Relaxed point defects in GeAs2Se4 (Cm)

Each is one defect in a periodic cell, named by the atoms that it adds and removes. Nearby atoms may have rearranged, and its site needn't be the most stable one. Unless it was free, the lattice is the bulk crystal's, which may come from another functional.

One Se vacancy (As16Ge8Se31, charge +2), relaxed in r2SCAN+rVV10:
55
Lattice="-6.7184 -7.624 -0.0217 -6.7184 7.624 -0.0217 2.2002 0 -12.5242" pbc="T T T"
Ge -4.368 -3.819 -12.505
Ge -11.113 -0.009 -12.468
Ge -4.375 -0.002 -12.538
Ge -4.362 3.832 -12.5
Se -3.416 -5.673 -10.907
Se -3.438 -1.891 -10.875
Se -0.107 0 -10.926
Se -3.435 1.879 -10.871
Se -3.424 5.674 -10.928
Se -6.699 -3.889 -10.757
Se -6.783 -0.012 -10.819
Se -6.699 3.889 -10.745
As -5.558 -5.452 -9.231
As -5.624 5.446 -9.184
As -5.376 -1.82 -9.12
As -8.635 -0.021 -9.131
As -2.017 0.02 -9.125
As -5.383 1.816 -9.107
As -2.14 -3.892 -9.014
As -2.129 3.866 -9.016
Se -4.515 -3.787 -7.675
Se -1.127 -1.956 -7.684
Se -7.881 -1.897 -7.657
Se -7.884 1.862 -7.663
Se -1.135 1.947 -7.684
Se -4.537 3.762 -7.668
Se -4.419 -0.008 -7.643
Se -6.742 -3.814 -4.887
Se -10.119 -1.885 -4.906
Se -3.405 -1.938 -4.892
Se -6.732 0.006 -4.884
Se -10.102 1.896 -4.888
Se -3.396 1.933 -4.885
Se -6.747 3.81 -4.891
Se -0.004 0.004 -4.839
As -5.481 -1.908 -3.566
As -5.495 5.672 -3.551
As -5.484 -5.666 -3.525
As -8.864 -3.795 -3.454
As -5.466 1.909 -3.544
As -8.864 3.801 -3.464
As -8.809 0.002 -3.409
As -2.075 0.011 -3.393
Se -7.892 -5.739 -1.7
Se -4.512 -3.845 -1.681
Se -7.901 -1.905 -1.69
Se -7.902 1.885 -1.706
Se -4.511 3.838 -1.683
Se -7.882 5.739 -1.68
Se -11.185 -0.001 -1.611
Se -4.502 -0.004 -1.642
Ge -10.03 -1.915 -0.212
Ge -10.027 1.912 -0.241
Ge -3.241 -1.85 -0.075
Ge -3.258 1.851 -0.088

One Se vacancy (As16Ge8Se31, charge -2), relaxed in r2SCAN+rVV10:
55
Lattice="-6.7184 -7.624 -0.0217 -6.7184 7.624 -0.0217 2.2002 0 -12.5242" pbc="T T T"
Ge -1.101 -1.876 -12.491
Ge -7.699 1.948 -12.549
Ge -1.094 1.891 -12.507
Ge -4.371 3.817 -12.495
Ge -7.714 -1.947 -12.434
Ge -4.515 -0.018 -12.447
Se -3.408 -1.936 -10.983
Se -6.767 3.795 -10.967
Se -3.426 -5.744 -10.857
Se -6.788 -3.863 -10.935
Se -6.738 -0.053 -10.947
Se -0.04 -0.007 -10.922
Se -3.44 1.864 -10.94
Se -3.422 5.675 -10.943
As -2 -3.625 -9.083
As -1.905 0.048 -9.15
As -5.556 1.863 -9.089
As -1.984 3.755 -9.079
As -5.698 -1.841 -9.021
As -5.117 5.764 -8.967
As -4.906 -5.763 -8.85
As -9.488 0.377 -8.789
Se -7.842 -2.001 -7.736
Se -1.015 -1.845 -7.679
Se -4.658 -0.011 -7.707
Se -1.14 1.836 -7.665
Se -7.919 1.971 -7.693
Se -4.466 3.8 -7.726
Se -4.368 -3.756 -7.647
Se -10.143 -1.857 -4.963
Se -6.772 -3.863 -4.909
Se -3.397 -1.915 -4.916
Se -6.759 -0.058 -4.863
Se 0.011 -0.001 -4.882
Se -10.121 1.835 -4.919
Se -3.42 1.886 -4.906
Se -6.805 3.778 -4.943
As -8.863 -3.828 -3.559
As -8.869 3.81 -3.615
As -5.476 5.791 -3.497
As -5.521 -5.754 -3.45
As -5.481 -1.881 -3.444
As -8.796 -0.003 -3.431
As -2.136 -0.001 -3.377
As -5.434 1.952 -3.402
Se -7.892 -5.75 -1.754
Se -11.258 -0.052 -1.77
Se -4.495 -0.024 -1.759
Se -4.525 -3.845 -1.69
Se -7.849 -2.003 -1.693
Se -7.9 1.862 -1.703
Se -4.536 3.776 -1.717
Se -7.87 5.717 -1.744
Ge -6.657 7.545 -0.178
Ge -6.538 -3.747 -0.07

One Se vacancy (As16Ge8Se31, charge -1, atomic moments summing to 0.6 μB), loosely relaxed in r2SCAN+rVV10:
55
Lattice="-6.7184 -7.624 -0.0217 -6.7184 7.624 -0.0217 2.2002 0 -12.5242" pbc="T T T"
Ge -1.099 -1.863 -12.469
Ge -4.516 0.015 -12.485
Ge -1.136 1.884 -12.492
Ge -7.831 -1.952 -12.376
Se -3.377 -1.983 -10.978
Se -6.736 3.799 -10.959
Se -3.392 5.687 -11.013
Se -6.807 -3.865 -10.906
Se -6.74 -0.057 -10.915
Se -0.056 -0.006 -10.93
Se -3.386 1.852 -10.942
Se -3.407 -5.783 -10.762
As -2.013 0.182 -9.273
As -2.126 -3.586 -9.154
As -1.954 3.814 -9.141
As -5.71 -1.82 -9.015
As -5.674 1.842 -9.008
As -9.349 0.466 -8.864
As -5.502 5.644 -8.767
As -4.843 -5.819 -8.743
Se -7.765 -2.057 -7.674
Se -1.041 -1.903 -7.689
Se -4.64 -0.015 -7.695
Se -1.186 1.868 -7.738
Se -7.881 1.951 -7.652
Se -4.248 -3.772 -7.6
Se -4.602 3.745 -7.647
Se -6.73 -3.889 -4.925
Se -10.091 -1.878 -4.925
Se -3.356 -1.941 -4.916
Se -6.733 -0.065 -4.884
Se 0.036 -0.014 -4.91
Se -10.07 1.818 -4.918
Se -3.401 1.881 -4.9
Se -6.776 3.77 -4.945
As -8.866 3.852 -3.661
As -8.816 -3.815 -3.526
As -8.841 0.058 -3.505
As -5.465 5.814 -3.485
As -5.574 -5.732 -3.423
As -5.537 -1.854 -3.433
As -2.141 0.049 -3.443
As -5.442 1.961 -3.409
Se -7.864 -5.772 -1.797
Se -11.218 -0.067 -1.771
Se -4.471 -0.033 -1.764
Se -4.501 -3.873 -1.693
Se -7.78 -2.018 -1.71
Se -7.879 1.825 -1.659
Se -4.496 3.768 -1.73
Se -7.826 5.71 -1.718
Ge -6.566 -3.711 -0.184
Ge -6.632 7.507 -0.226
Ge -9.88 1.985 -0.036
Ge -6.556 3.892 -0.021

One As vacancy (As15Ge8Se32, charge -3), loosely relaxed in r2SCAN+rVV10:
55
Lattice="-6.7184 -7.624 -0.0217 -6.7184 7.624 -0.0217 2.2002 0 -12.5242" pbc="T T T"
Ge -1.022 -1.904 -12.531
Ge -1.018 1.92 -12.53
Se -6.78 -3.829 -10.885
Se -3.421 -1.904 -10.884
Se -6.781 0.001 -10.886
Se -0.059 -0.005 -10.854
Se -3.421 1.897 -10.881
Se -6.775 3.822 -10.884
Se -3.393 -5.729 -10.839
Se -3.394 5.727 -10.84
As -8.806 0.002 -9.217
As -5.373 -5.722 -9.134
As -2.045 -3.831 -9.093
As -5.405 -1.883 -9.125
As -2.064 -0.004 -9.142
As -5.401 1.891 -9.123
As -2.051 3.826 -9.095
As -5.37 5.728 -9.136
Se -4.52 -3.806 -7.682
Se -7.867 -1.916 -7.709
Se -1.158 -1.902 -7.686
Se -11.226 -0.006 -7.7
Se -4.503 -0.006 -7.695
Se -7.864 1.904 -7.709
Se -1.159 1.882 -7.688
Se -4.516 3.8 -7.681
Se -6.836 -3.766 -4.907
Se -3.372 -1.873 -4.857
Se -3.373 1.905 -4.876
Se -6.838 3.757 -4.902
Se -10.133 -1.899 -4.825
Se -6.658 0.009 -4.81
Se -0.024 0.004 -4.848
Se -10.144 1.92 -4.843
As -5.546 1.795 -3.578
As -5.411 -5.629 -3.477
As -8.908 -3.746 -3.524
As -5.528 -1.758 -3.55
As -2.061 0.002 -3.451
As -8.899 3.73 -3.517
As -5.383 5.681 -3.449
Se -11.23 -0.002 -1.657
Se -4.544 -0.004 -1.669
Se -7.892 -5.724 -1.62
Se -4.519 -3.815 -1.632
Se -7.889 -1.91 -1.629
Se -7.888 1.91 -1.632
Se -4.515 3.812 -1.632
Se -7.889 5.727 -1.618
Ge -6.671 -3.737 -0.133
Ge -9.96 -1.925 -0.075
Ge -13.278 -0.003 -0.078
Ge -9.957 1.937 -0.064
Ge -6.67 3.735 -0.134
Ge -6.612 -0.009 -0.031

One Ge vacancy (As16Ge7Se32, charge -2), loosely relaxed in r2SCAN+rVV10:
55
Lattice="-6.7184 -7.624 -0.0217 -6.7184 7.624 -0.0217 2.2002 0 -12.5242" pbc="T T T"
Ge -4.393 -3.818 -12.535
Ge -7.859 -1.89 -12.549
Ge -7.862 1.893 -12.545
Ge -4.405 3.824 -12.524
Se -3.366 -5.707 -10.884
Se -6.773 -3.796 -10.927
Se -3.399 -1.898 -10.911
Se -6.751 0 -10.894
Se 0.019 0.001 -10.877
Se -3.406 1.904 -10.914
Se -6.77 3.799 -10.929
Se -3.371 5.714 -10.885
As -2.198 -3.97 -9.28
As -2.187 3.963 -9.29
As -1.913 -0.009 -9.174
As -5.43 -1.856 -9.126
As -8.827 -0.002 -9.141
As -5.428 1.864 -9.125
As -5.535 -5.698 -9.039
As -5.526 5.688 -9.047
Se -7.873 -1.909 -7.76
Se -7.877 1.901 -7.755
Se -4.503 -3.814 -7.707
Se -1.062 -1.916 -7.732
Se -11.228 -0.004 -7.7
Se -4.486 -0.001 -7.699
Se -1.067 1.911 -7.728
Se -4.506 3.803 -7.701
Se -10.122 -1.883 -4.876
Se -6.719 0.007 -4.863
Se -0.041 0.01 -4.884
Se -10.125 1.898 -4.873
Se -6.725 -3.834 -4.834
Se -3.362 -1.88 -4.831
Se -3.362 1.898 -4.827
Se -6.721 3.853 -4.839
As -5.464 -5.725 -3.489
As -5.545 -1.838 -3.468
As -2.154 0.001 -3.467
As -5.545 1.84 -3.47
As -5.454 5.732 -3.479
As -9.097 0.011 -3.363
As -8.8 -3.921 -3.294
As -8.783 3.928 -3.305
Se -7.852 -5.723 -1.662
Se -4.493 -3.804 -1.654
Se -7.864 -1.915 -1.653
Se -11.197 0.002 -1.732
Se -4.518 0.002 -1.688
Se -7.865 1.921 -1.655
Se -4.492 3.808 -1.657
Se -7.854 5.723 -1.666
Ge -3.233 -1.923 -0.02
Ge -6.632 0.002 -0.034
Ge -3.233 1.926 -0.02

One interstitial Se atom (As16Ge8Se33, charge -2), loosely relaxed in r2SCAN+rVV10:
57
Lattice="-6.7184 -7.624 -0.0217 -6.7184 7.624 -0.0217 2.2002 0 -12.5242" pbc="T T T"
Ge -7.814 1.918 -12.455
Ge -1.05 1.908 -12.467
Ge -4.457 3.817 -12.486
Se -3.41 -5.746 -10.953
Se -6.714 -3.728 -10.876
Se -3.4 -1.932 -10.912
Se 0.002 -0.075 -10.897
Se -6.766 0.041 -10.877
Se -6.803 3.798 -10.899
Se -3.387 5.708 -10.861
Se -3.434 1.913 -10.815
As -5.449 -5.726 -9.23
As -5.439 -1.967 -9.168
As -2.131 -0.113 -9.202
As -2.091 3.809 -9.188
As -5.361 5.738 -9.154
As -2.082 -3.86 -9.124
As -8.733 0.028 -9.139
As -5.39 1.907 -9.149
Se -1.074 1.826 -7.975
Se -4.498 -3.84 -7.762
Se -11.231 0.025 -7.769
Se -1.184 -1.985 -7.735
Se -7.844 -1.877 -7.746
Se -4.478 0.021 -7.728
Se -7.901 1.9 -7.67
Se -4.475 3.846 -7.691
Se 0.34 -0.524 -4.954
Se -1.192 2.065 -5.036
Se -6.282 -3.234 -4.926
Se -3.153 -1.738 -4.92
Se -10.136 2.013 -4.9
Se -10.007 -1.944 -4.823
Se -6.822 0.022 -4.822
Se -4.011 1.944 -4.838
Se -6.883 3.689 -4.827
As -5.572 -5.223 -3.695
As -1.69 -0.085 -3.702
As -5.216 -1.648 -3.491
As -2.555 3.37 -3.514
As -8.926 3.762 -3.46
As -5.919 1.917 -3.399
As -8.905 -0.155 -3.322
As -5.363 5.666 -3.329
Se -4.569 -3.748 -1.685
Se -7.868 -1.885 -1.662
Se -11.262 -0.03 -1.719
Se -8.026 1.91 -1.57
Se -7.83 5.684 -1.645
Se -7.913 -5.722 -1.483
Se -4.441 0.14 -1.454
Se -4.523 3.73 -1.437
Ge -9.989 -1.854 -0.104
Ge -13.375 -0.049 -0.06
Ge -6.594 -0.044 -0.051
Ge -6.659 -3.881 -0.042
Ge -3.258 -1.868 -0.038

One interstitial As atom (As17Ge8Se32, charge +5), loosely relaxed in r2SCAN+rVV10:
57
Lattice="-6.7184 -7.624 -0.0217 -6.7184 7.624 -0.0217 2.2002 0 -12.5242" pbc="T T T"
Ge -7.727 -1.895 -12.496
Ge -1.004 -1.904 -12.472
Ge -4.433 0.029 -12.471
Ge -7.718 1.908 -12.523
Ge -4.436 3.776 -12.464
Ge -0.966 1.909 -12.366
Se -3.366 -5.72 -10.95
Se -6.748 0.012 -10.985
Se -6.749 3.798 -10.989
Se -6.791 -3.766 -10.93
Se -3.428 -1.903 -10.882
Se -0.071 -0.043 -10.915
Se -3.44 1.908 -10.929
Se -3.427 5.71 -10.88
As -5.22 -5.72 -9.222
As -2.222 -0.339 -9.163
As -2.193 4.144 -9.175
As -5.414 -1.903 -9.114
As -8.79 0.091 -9.051
As -5.366 1.914 -9.113
As -5.408 5.716 -9.111
As -2.082 -3.903 -9.024
Se -1.11 1.89 -8.034
Se -4.438 -3.814 -7.727
Se -1.183 -1.996 -7.668
Se -7.886 -1.82 -7.691
Se -11.155 -0.01 -7.747
Se -4.479 -0.017 -7.702
Se -4.485 3.828 -7.702
Se -7.836 1.902 -7.641
As -1.158 1.916 -5.73
Se -6.795 -3.709 -4.851
Se -6.784 0.024 -4.863
Se -10.113 1.919 -4.874
Se -6.78 3.801 -4.863
Se -10.108 -1.948 -4.844
Se -3.396 -1.847 -4.826
Se -0.085 -0.086 -4.847
Se -3.43 1.922 -4.834
As -8.87 -0.004 -3.53
As -8.863 3.814 -3.53
As -5.773 1.912 -3.367
As -5.332 -5.705 -3.257
As -8.901 -3.699 -3.34
As -5.386 -1.75 -3.3
As -2.181 -0.119 -3.328
As -5.385 5.582 -3.29
Se -4.53 -3.818 -1.687
Se -7.899 -1.929 -1.678
Se -11.251 0.004 -1.704
Se -4.546 0.047 -1.739
Se -7.854 1.908 -1.711
Se -4.542 3.768 -1.745
Se -7.901 5.756 -1.686
Se -7.87 -5.715 -1.607
Ge -6.643 -3.85 -0.125
Ge -13.365 0.034 -0.135

One interstitial As atom (As17Ge8Se32, charge +3), relaxed in r2SCAN+rVV10:
57
Lattice="-6.7184 -7.624 -0.0217 -6.7184 7.624 -0.0217 2.2002 0 -12.5242" pbc="T T T"
Ge -7.655 -1.898 -12.511
Ge -0.942 -1.908 -12.484
Ge -4.41 0.007 -12.517
Ge -4.406 3.799 -12.514
Ge -0.96 1.911 -12.374
Se -3.384 -5.725 -10.937
Se -6.785 -3.805 -10.906
Se -3.387 -1.925 -10.895
Se -6.743 0.006 -10.944
Se -0.07 -0.02 -10.884
Se -3.423 1.904 -10.923
Se -6.746 3.793 -10.941
Se -3.391 5.727 -10.89
As -5.203 -5.717 -9.278
As -2.145 -0.275 -9.153
As -2.13 4.076 -9.155
As -1.987 -3.864 -9.116
As -5.366 -1.908 -9.131
As -8.701 0.047 -9.14
As -5.335 1.912 -9.124
As -5.359 5.727 -9.136
Se -4.422 -3.799 -7.79
Se -11.134 -0.027 -7.813
Se -1.164 -1.975 -7.683
Se -7.873 -1.849 -7.702
Se -4.489 -0.052 -7.717
Se -7.815 1.901 -7.7
Se -1.628 1.897 -7.661
Se -4.493 3.849 -7.72
As -6.422 -5.721 -6.294
Se -6.868 -3.76 -4.887
Se -10.107 -1.941 -4.87
Se -3.385 -1.861 -4.853
Se -6.733 0.006 -4.888
Se -3.472 1.909 -4.871
Se -6.734 3.821 -4.886
Se -0.145 -0.05 -4.85
Se -10.055 1.908 -4.794
As -8.943 -3.839 -3.502
As -8.758 -0.012 -3.487
As -2.218 0.031 -3.456
As -5.524 1.918 -3.452
As -8.757 3.837 -3.485
As -5.348 -1.746 -3.351
As -5.348 5.577 -3.337
As -5.261 -5.716 -3.193
Se -4.496 -3.823 -1.652
Se -7.891 -1.95 -1.686
Se -11.217 -0.008 -1.673
Se -4.543 0.009 -1.729
Se -7.863 1.902 -1.684
Se -4.542 3.788 -1.722
Se -7.892 5.758 -1.688
Se -7.888 -5.721 -1.639
Ge -13.354 0.002 -0.155
Ge -6.632 -3.811 -0.138
Ge -9.864 1.908 -0.041

One interstitial Ge atom (As16Ge9Se32, charge +4), loosely relaxed in r2SCAN+rVV10:
57
Lattice="-6.7184 -7.624 -0.0217 -6.7184 7.624 -0.0217 2.2002 0 -12.5242" pbc="T T T"
Ge -7.712 -1.89 -12.504
Ge -0.99 -1.913 -12.485
Ge -4.426 0.011 -12.467
Ge -4.429 3.8 -12.458
Ge -7.747 1.91 -12.432
Ge -0.944 1.91 -12.382
Se -3.367 -5.721 -10.958
Se -6.752 3.797 -10.954
Se -6.785 -3.773 -10.944
Se -3.424 -1.929 -10.883
Se -6.753 0.012 -10.945
Se -0.064 -0.039 -10.928
Se -3.433 1.911 -10.907
Se -3.425 5.738 -10.879
As -5.253 -5.722 -9.206
As -5.389 -1.934 -9.12
As -2.215 -0.334 -9.142
As -5.308 1.916 -9.125
As -2.195 4.141 -9.148
As -5.384 5.753 -9.114
As -2.053 -3.907 -9.022
As -8.755 0.097 -9.05
Se -1.171 1.895 -8.087
Se -4.45 -3.839 -7.733
Se -1.182 -1.997 -7.655
Se -7.885 -1.819 -7.679
Se -11.173 0.018 -7.748
Se -4.462 -0.042 -7.709
Se -4.464 3.853 -7.705
Se -7.831 1.905 -7.623
Ge -1.16 1.913 -5.766
Se -6.823 -3.759 -4.894
Se -6.809 0.02 -4.87
Se -0.109 -0.042 -4.879
Se -10.13 1.916 -4.867
Se -3.353 1.92 -4.886
Se -6.806 3.808 -4.874
Se -10.112 -1.941 -4.837
Se -3.396 -1.853 -4.817
As -8.888 -0.031 -3.525
As -8.881 3.844 -3.529
As -8.888 -3.733 -3.375
As -2.166 -0.081 -3.357
As -5.333 -5.708 -3.275
As -5.368 -1.741 -3.259
As -5.906 1.913 -3.338
As -5.367 5.572 -3.251
Se -4.519 -3.817 -1.686
Se -7.905 -1.926 -1.69
Se -11.24 -0.001 -1.709
Se -4.549 0.032 -1.73
Se -7.856 1.906 -1.743
Se -4.543 3.779 -1.735
Se -7.905 5.748 -1.699
Se -7.882 -5.716 -1.609
Ge -6.64 -3.839 -0.11
Ge -13.36 0.023 -0.124

One interstitial Ge atom (As16Ge9Se32, charge +2), loosely relaxed in r2SCAN+rVV10:
57
Lattice="-6.7184 -7.624 -0.0217 -6.7184 7.624 -0.0217 2.2002 0 -12.5242" pbc="T T T"
Ge -7.675 -1.915 -12.502
Ge -0.965 -1.884 -12.476
Ge -4.387 0.009 -12.522
Ge -7.671 1.91 -12.55
Ge -0.989 1.914 -12.477
Ge -4.382 3.806 -12.516
Se -3.402 -5.73 -10.945
Se -6.794 -3.82 -10.924
Se -3.396 -1.941 -10.911
Se -6.757 -0.01 -10.94
Se -0.079 -0.019 -10.901
Se -3.418 1.897 -10.921
Se -6.758 3.796 -10.936
Se -3.402 5.729 -10.907
As -5.248 -5.717 -9.304
As -8.717 0.01 -9.153
As -1.999 -3.834 -9.138
As -5.364 -1.888 -9.143
As -2.119 -0.161 -9.112
As -5.351 1.911 -9.109
As -2.111 3.954 -9.118
As -5.358 5.705 -9.145
Se -4.468 -3.825 -7.796
Se -11.183 -0.019 -7.811
Se -1.162 -1.96 -7.694
Se -7.874 -1.881 -7.717
Se -4.492 -0.041 -7.703
Se -7.834 1.891 -7.718
Se -1.472 1.889 -7.679
Se -4.494 3.819 -7.704
Ge -6.145 -5.716 -6.198
Se -6.935 -3.644 -4.917
Se -10.148 -1.9 -4.902
Se -3.427 -1.899 -4.877
Se -0.222 -0.173 -4.893
Se -6.725 0.014 -4.872
Se -3.445 1.911 -4.871
Se -6.732 3.816 -4.869
Se -9.998 1.904 -4.769
As -8.916 -3.797 -3.506
As -2.191 0.022 -3.457
As -5.423 -1.763 -3.431
As -8.75 -0.002 -3.448
As -5.45 1.938 -3.391
As -8.759 3.867 -3.447
As -5.423 5.632 -3.432
As -5.21 -5.709 -3.168
Se -7.896 -5.724 -1.683
Se -4.503 -3.845 -1.653
Se -7.9 -1.954 -1.667
Se -11.223 0.007 -1.677
Se -4.556 -0.008 -1.696
Se -7.855 1.898 -1.663
Se -4.558 3.806 -1.693
Se -7.905 5.753 -1.668
Ge -6.638 -3.794 -0.092
Ge -13.356 -0.007 -0.113

One interstitial Ge atom (As16Ge9Se32, charge +3, atomic moments summing to 0.6 μB), loosely relaxed in r2SCAN+rVV10:
57
Lattice="-6.7184 -7.624 -0.0217 -6.7184 7.624 -0.0217 2.2002 0 -12.5242" pbc="T T T"
Ge -7.722 -1.894 -12.504
Ge -1.001 -1.909 -12.481
Ge -4.428 0.024 -12.502
Ge -7.703 1.911 -12.513
Ge -4.432 3.789 -12.496
Ge -0.953 1.909 -12.41
Se -3.368 -5.721 -10.948
Se -6.791 -3.771 -10.948
Se -3.435 -1.932 -10.88
Se -6.769 0.012 -10.924
Se -0.071 -0.043 -10.93
Se -3.444 1.912 -10.917
Se -6.77 3.8 -10.929
Se -3.434 5.74 -10.877
As -5.259 -5.72 -9.204
As -2.205 -0.319 -9.156
As -2.184 4.124 -9.161
As -2.038 -3.907 -9.072
As -5.403 -1.941 -9.108
As -8.742 0.096 -9.098
As -5.319 1.916 -9.127
As -5.395 5.76 -9.105
Se -1.141 1.894 -8.115
Se -4.491 -3.837 -7.712
Se -1.197 -1.999 -7.671
Se -7.902 -1.818 -7.691
Se -11.212 0.018 -7.729
Se -4.46 -0.043 -7.706
Se -7.825 1.904 -7.651
Se -4.46 3.854 -7.703
Ge -1.18 1.914 -5.781
Se -6.827 -3.734 -4.87
Se -0.114 -0.062 -4.857
Se -6.793 0.022 -4.872
Se -3.414 1.923 -4.87
Se -6.792 3.799 -4.872
Se -10.102 -1.923 -4.821
Se -3.387 -1.869 -4.801
Se -10.12 1.915 -4.849
As -8.849 -0.003 -3.487
As -5.765 1.911 -3.472
As -8.843 3.816 -3.487
As -8.893 -3.727 -3.36
As -5.345 -5.709 -3.279
As -5.362 -1.782 -3.271
As -2.172 -0.086 -3.341
As -5.361 5.61 -3.263
Se -4.524 -3.825 -1.676
Se -7.905 -1.924 -1.675
Se -11.244 0.006 -1.697
Se -4.57 0.031 -1.714
Se -7.868 1.908 -1.675
Se -4.565 3.784 -1.717
Se -7.907 5.743 -1.683
Se -7.884 -5.715 -1.607
Ge -6.626 -3.845 -0.08
Ge -13.345 0.03 -0.088

Se in place of one As atom (As15Ge8Se33, charge +1), relaxed in r2SCAN+rVV10:
56
Lattice="-6.7184 -7.624 -0.0217 -6.7184 7.624 -0.0217 2.2002 0 -12.5242" pbc="T T T"
Ge -11.105 -0.002 -12.556
Ge -1.01 -1.902 -12.509
Ge -1.013 1.902 -12.504
Se -3.417 -5.725 -10.891
Se -6.795 -3.827 -10.917
Se -3.434 -1.91 -10.896
Se -6.73 -0.012 -10.925
Se -0.069 -0.007 -10.89
Se -3.433 1.897 -10.904
Se -6.795 3.809 -10.914
Se -3.418 5.717 -10.893
As -5.381 -5.739 -9.095
As -2.039 -3.783 -9.138
As -5.356 -1.926 -9.119
Se -8.581 -0.021 -9.134
As -2.041 -0.004 -9.095
As -5.37 1.919 -9.115
As -2.052 3.766 -9.131
As -5.389 5.738 -9.097
Se -4.506 -3.825 -7.685
Se -7.884 -1.967 -7.688
Se -1.159 -1.913 -7.686
Se -11.246 -0.009 -7.691
Se -4.5 -0.013 -7.695
Se -7.873 1.946 -7.695
Se -1.162 1.902 -7.684
Se -4.514 3.801 -7.686
Se -6.79 -3.798 -4.893
Se -10.138 -1.897 -4.893
Se -3.434 -1.903 -4.863
Se -6.78 0.006 -4.884
Se -0.073 0.004 -4.863
Se -10.139 1.907 -4.894
Se -3.435 1.908 -4.867
Se -6.788 3.811 -4.889
As -8.823 -3.809 -3.482
As -5.478 -1.905 -3.451
As -8.829 0.007 -3.474
As -5.481 1.916 -3.456
As -8.829 3.823 -3.481
As -5.449 -5.724 -3.438
As -2.092 0.011 -3.446
As -5.451 5.734 -3.441
Se -7.909 -5.72 -1.671
Se -4.55 -3.829 -1.66
Se -7.908 -1.91 -1.671
Se -11.275 -0.002 -1.699
Se -4.578 -0.008 -1.653
Se -7.905 1.903 -1.668
Se -4.553 3.816 -1.659
Se -7.911 5.712 -1.67
Ge -6.588 0.001 -0.059
Ge -6.589 -3.83 -0.023
Ge -9.957 -1.945 -0.037
Ge -9.958 1.937 -0.044
Ge -6.584 3.823 -0.029

Se in place of one Ge atom (As16Ge7Se33, charge +2), loosely relaxed in r2SCAN+rVV10:
56
Lattice="-6.7184 -7.624 -0.0217 -6.7184 7.624 -0.0217 2.2002 0 -12.5242" pbc="T T T"
Ge -0.969 -1.895 -12.492
Ge -4.415 0.001 -12.513
Se -10.805 0.23 -12.545
Ge -7.725 1.938 -12.532
Ge -0.994 1.93 -12.501
Ge -7.73 -1.902 -12.438
Se -3.46 -5.64 -11.067
Se -6.785 -3.839 -10.898
Se -3.465 -1.985 -10.93
Se -6.79 0.002 -10.91
Se -0.053 -0.028 -10.896
Se -3.431 1.836 -10.9
Se -6.775 3.785 -10.872
Se -3.339 5.549 -10.808
As -2.122 4.021 -9.183
As -1.948 -3.86 -9.104
As -5.342 -1.96 -9.136
As -8.755 0.049 -9.123
As -2.047 -0.015 -9.129
As -5.318 1.889 -9.104
As -5.472 5.734 -8.993
As -5.659 -5.778 -8.882
Se -1.142 -2.029 -7.664
Se -7.944 -1.809 -7.711
Se -4.42 -0.054 -7.705
Se -7.85 1.821 -7.666
Se -4.486 3.781 -7.675
Se -4.614 -3.858 -7.648
Se -11.287 -0.057 -7.613
Se -1.125 1.728 -7.645
Se -10.21 -1.905 -4.967
Se -6.762 -3.871 -4.891
Se -6.805 -0.017 -4.935
Se -0.097 -0.029 -4.916
Se -10.161 1.98 -4.946
Se -6.766 3.848 -4.877
Se -3.416 -1.876 -4.838
Se -3.398 1.875 -4.831
As -8.837 0.109 -3.596
As -5.54 5.698 -3.613
As -5.479 -5.603 -3.513
As -2.127 0.008 -3.509
As -8.83 -3.786 -3.42
As -5.445 -1.818 -3.394
As -8.788 3.912 -3.397
As -5.393 1.909 -3.347
Se -7.943 -5.604 -1.752
Se -4.559 -3.804 -1.707
Se -7.942 -1.912 -1.682
Se -4.542 -0.027 -1.668
Se -7.889 1.86 -1.7
Se -4.537 3.754 -1.672
Se -7.888 5.67 -1.662
Se -11.195 -0.037 -1.57
Ge -6.656 -3.731 -0.188
Ge -6.589 3.78 -0.087

As in place of one Se atom (As17Ge8Se31, charge -1), loosely relaxed in r2SCAN+rVV10:
56
Lattice="-6.7184 -7.624 -0.0217 -6.7184 7.624 -0.0217 2.2002 0 -12.5242" pbc="T T T"
Ge -7.732 -1.885 -12.513
Ge -4.46 -0.003 -12.515
Ge -7.725 1.88 -12.522
Ge -1.024 1.905 -12.533
Se -6.806 -3.801 -10.952
Se -6.771 -0.008 -10.973
Se -6.802 3.786 -10.953
Se -3.413 -5.733 -10.916
Se -3.426 -1.915 -10.912
Se -0.055 -0.007 -10.906
Se -3.425 1.904 -10.915
Se -3.412 5.725 -10.918
As -5.36 -5.789 -9.069
As -2.052 -3.815 -9.122
As -5.412 -1.913 -9.137
As -2.04 -0.002 -9.125
As -5.421 1.907 -9.133
As -2.052 3.801 -9.12
As -5.37 5.778 -9.063
As -8.954 -0.012 -8.918
Se -4.511 -3.811 -7.704
Se -7.889 -1.943 -7.68
Se -1.15 -1.901 -7.702
Se -4.539 -0.011 -7.718
Se -7.888 1.922 -7.683
Se -1.154 1.886 -7.699
Se -4.518 3.79 -7.703
As -11.146 -0.009 -7.621
Se -6.767 -3.81 -4.886
Se -10.134 -1.918 -4.909
Se -3.396 -1.893 -4.879
Se -6.772 0.005 -4.899
Se -0.05 0.006 -4.885
Se -10.133 1.928 -4.907
Se -3.403 1.9 -4.88
Se -6.768 3.82 -4.888
As -8.806 -3.806 -3.473
As -8.798 0.003 -3.472
As -2.126 0.004 -3.464
As -8.813 3.82 -3.478
As -5.46 -5.72 -3.448
As -5.454 -1.891 -3.425
As -5.452 1.903 -3.431
As -5.456 5.728 -3.449
Se -7.891 -5.719 -1.695
Se -4.54 -3.803 -1.696
Se -7.876 -1.909 -1.719
Se -11.268 -0.004 -1.729
Se -4.536 -0.007 -1.701
Se -7.881 1.901 -1.712
Se -4.538 3.794 -1.697
Se -7.892 5.714 -1.692
Ge -13.292 -0.003 -0.051
Ge -6.586 -3.831 -0.024
Ge -3.224 -1.908 -0.015
Ge -6.582 3.824 -0.023
